Relaxed structures: Fm-3m Pt(100) on Pm-3m NdHg(100)

9 cells of Pt(100) on 5 of NdHg(100), with [01-1] along [012]; the film is strained by +1.8% and +1.8% in the plane and −3.0% along its normal. The learned potential PET-MAD placed the film on the substrate, for up to three pairs of terminations. DFT then relaxed up to 6 Å on each side of the interface, with the rest of the substrate held and the rest of the film rigid, and the same atoms of each slab alone.

The interface (Hg20Nd20Pt54), relaxed in r2SCAN+rVV10:
94
Lattice="3.8 7.6001 0 -7.6001 3.8 0 0 0 40.32" pbc="T T F"
Hg -1.893 1.891 7.331
Hg -5.693 5.691 7.331
Hg -1.893 5.691 7.331
Hg 1.908 5.691 7.331
Hg -1.893 9.492 7.331
Nd -3.794 3.793 9.172
Nd 0.006 3.793 9.172
Nd -3.794 7.593 9.172
Nd 0.006 7.593 9.172
Nd -3.794 11.393 9.172
Hg -1.891 1.903 11.162
Hg -5.691 5.702 11.162
Hg -1.891 5.703 11.162
Hg 1.909 5.702 11.162
Hg -1.891 9.503 11.162
Nd 0 0 13.189
Nd -3.8 3.8 13.189
Nd 0 3.8 13.189
Nd -3.8 7.6 13.189
Nd 0 7.6 13.189
Hg -1.9 1.9 15.089
Hg -5.7 5.7 15.089
Hg -1.9 5.7 15.089
Hg 1.9 5.7 15.089
Hg -1.9 9.5 15.089
Nd -0.015 3.836 16.899
Nd -3.836 7.585 16.909
Nd 0.044 7.615 16.921
Nd -3.785 11.36 16.931
Nd -3.813 3.807 17.016
Hg -1.772 1.922 18.718
Hg -5.849 5.728 18.735
Hg 1.906 5.667 18.739
Hg -1.896 5.825 18.701
Hg -1.904 9.351 18.739
Nd -0.206 4.098 20.829
Nd -4.008 7.401 20.822
Nd 0.327 7.771 20.844
Nd -3.644 11.144 20.833
Nd -3.859 3.78 20.858
Pt 1.835 5.672 22.5
Pt -3.304 1.955 23.032
Pt -5.742 3.197 23.034
Pt -2.045 4.408 23
Pt -4.517 5.653 23
Pt -0.86 6.812 23.04
Pt -0.918 0.727 23.075
Pt 0.677 3.067 23.12
Pt -3.189 8.409 23.143
Pt -0.045 5.037 24.931
Pt 1.095 7.521 24.929
Pt -1.38 2.573 25.006
Pt -6.433 5.023 25.019
Pt -2.678 6.33 25.008
Pt -5.136 7.678 24.955
Pt -1.328 8.874 25.015
Pt -4 10.204 24.952
Pt -3.901 3.818 25.069
Pt -0.766 0.648 26.883
Pt -3.269 1.89 26.903
Pt -5.827 3.164 26.908
Pt 0.538 3.171 26.878
Pt -1.989 4.447 26.906
Pt -4.551 5.728 26.91
Pt 1.784 5.708 26.9
Pt -0.751 6.957 26.881
Pt -3.273 8.26 26.879
Pt -1.378 2.542 28.767
Pt -3.911 3.808 28.767
Pt -6.444 5.075 28.767
Pt -0.111 5.075 28.767
Pt -2.644 6.342 28.767
Pt -5.178 7.608 28.767
Pt 1.156 7.608 28.767
Pt -1.378 8.875 28.767
Pt -3.911 10.142 28.767
Pt -0.742 0.642 30.669
Pt -3.276 1.909 30.669
Pt -5.809 3.176 30.669
Pt 0.524 3.176 30.669
Pt -2.009 4.442 30.669
Pt -4.542 5.709 30.669
Pt 1.791 5.709 30.669
Pt -0.742 6.976 30.669
Pt -3.276 8.242 30.669
Pt -1.375 2.544 32.525
Pt -3.908 3.811 32.525
Pt -6.442 5.078 32.525
Pt -0.108 5.078 32.525
Pt -2.642 6.344 32.525
Pt -5.175 7.611 32.525
Pt 1.158 7.611 32.525
Pt -1.375 8.878 32.525
Pt -3.908 10.144 32.525

The strained slab of Fm-3m Pt(100) alone (Pt54), relaxed in r2SCAN+rVV10:
54
Lattice="3.8 7.6001 0 -7.6001 3.8 0 0 0 23.04" pbc="T T F"
Pt -0.768 0.642 6.825
Pt -3.301 1.909 6.825
Pt -5.835 3.176 6.825
Pt 0.499 3.176 6.825
Pt -2.034 4.442 6.825
Pt -4.568 5.709 6.825
Pt 1.766 5.709 6.825
Pt -0.768 6.976 6.825
Pt -3.301 8.242 6.825
Pt -1.401 2.542 8.693
Pt -3.934 3.809 8.693
Pt -6.468 5.075 8.693
Pt -0.134 5.076 8.693
Pt -2.668 6.342 8.693
Pt -5.201 7.609 8.693
Pt 1.132 7.609 8.693
Pt -1.401 8.876 8.693
Pt -3.934 10.142 8.693
Pt -0.769 0.641 10.585
Pt -3.302 1.908 10.585
Pt -5.835 3.175 10.585
Pt 0.498 3.175 10.585
Pt -2.035 4.441 10.585
Pt -4.569 5.708 10.585
Pt 1.765 5.708 10.585
Pt -0.769 6.975 10.585
Pt -3.302 8.242 10.585
Pt -1.402 2.541 12.471
Pt -3.936 3.808 12.471
Pt -6.469 5.075 12.471
Pt -0.135 5.075 12.471
Pt -2.669 6.341 12.471
Pt -5.202 7.608 12.471
Pt 1.131 7.608 12.471
Pt -1.402 8.875 12.471
Pt -3.936 10.141 12.471
Pt -0.767 0.642 14.374
Pt -3.3 1.909 14.374
Pt -5.834 3.175 14.374
Pt 0.5 3.175 14.374
Pt -2.034 4.442 14.374
Pt -4.567 5.709 14.374
Pt 1.766 5.709 14.374
Pt -0.767 6.975 14.374
Pt -3.3 8.242 14.374
Pt -1.4 2.544 16.23
Pt -3.933 3.811 16.23
Pt -6.466 5.077 16.23
Pt -0.133 5.077 16.23
Pt -2.666 6.344 16.23
Pt -5.199 7.611 16.23
Pt 1.134 7.611 16.23
Pt -1.399 8.877 16.23
Pt -3.933 10.144 16.23
